Relaxed crystal structures

Dy4HgSe2 (I4/mmm), relaxed in r2SCAN+rVV10:
{"group": "I4/mmm", "cell": {"a": 3.935, "c": 23.282}, "sites": [["Hg", "2a", 0, 0, 0], ["Dy", "4e", 0, 0, 0.4279], ["Dy", "4e", 0, 0, 0.1859], ["Se", "4e", 0, 0, 0.3067]]}

Pr4HgSe3 (I4/mmm), relaxed in r2SCAN+rVV10:
{"group": "I4/mmm", "cell": {"a": 6.082, "c": 12.137}, "sites": [["Pr", "4c", 0, 0.5, 0], ["Pr", "4e", 0, 0, 0.2546], ["Hg", "2a", 0, 0, 0], ["Se", "2b", 0, 0, 0.5], ["Se", "4d", 0, 0.5, 0.25]]}

HgCd2 (I4/mmm), relaxed in r2SCAN+rVV10:
{"group": "I4/mmm", "cell": {"a": 3.922, "c": 8.612}, "sites": [["Hg", "2a", 0, 0, 0], ["Cd", "4e", 0, 0, 0.3339]]}

Dy3Hg4Cd (R-3m), relaxed in r2SCAN+rVV10:
{"group": "R-3m", "cell": {"a": 5.052, "c": 25.604}, "sites": [["Dy", "3a", 0, 0, 0], ["Dy", "6c", 0, 0, 0.2421], ["Hg", "6c", 0, 0, 0.1226], ["Hg", "6c", 0, 0, 0.3687], ["Cd", "3b", 0, 0, 0.5]]}

Dy3Hg4Cd (P4/mmm), relaxed in r2SCAN+rVV10:
{"group": "P4/mmm", "cell": {"a": 3.625, "c": 14.408}, "sites": [["Cd", "1a", 0, 0, 0], ["Hg", "2h", 0.5, 0.5, 0.1182], ["Dy", "2g", 0, 0, 0.2413], ["Hg", "2h", 0.5, 0.5, 0.3751], ["Dy", "1b", 0, 0, 0.5]]}

HgNi2Se3 (P-3m1), relaxed in r2SCAN:
{"group": "P-3m1", "cell": {"a": 7.03, "c": 5.36}, "sites": [["Hg", "2d", "1/3", "2/3", 0.342], ["Ni", "1a", 0, 0, 0], ["Ni", "3e", 0.5, 0, 0], ["Se", "6i", 0.1718, 0.8282, 0.7779]]}
